Relaxed crystal structures

Ga4ZrO8 (C2/m), relaxed in HSE06:
{"group": "C2/m", "cell": {"a": 12.146, "b": 3.112, "c": 9.654, "beta": 122.89}, "sites": [["Ga", "4i", 0.2394, 0, 0.633], ["Ga", "4i", 0.4662, 0, 0.2969], ["Zr", "2a", 0, 0, 0], ["O", "4i", 0.102, 0, 0.6796], ["O", "4i", 0.1747, 0, 0.2292], ["O", "4i", 0.3544, 0, 0.5418], ["O", "4i", 0.4427, 0, 0.0908]]}
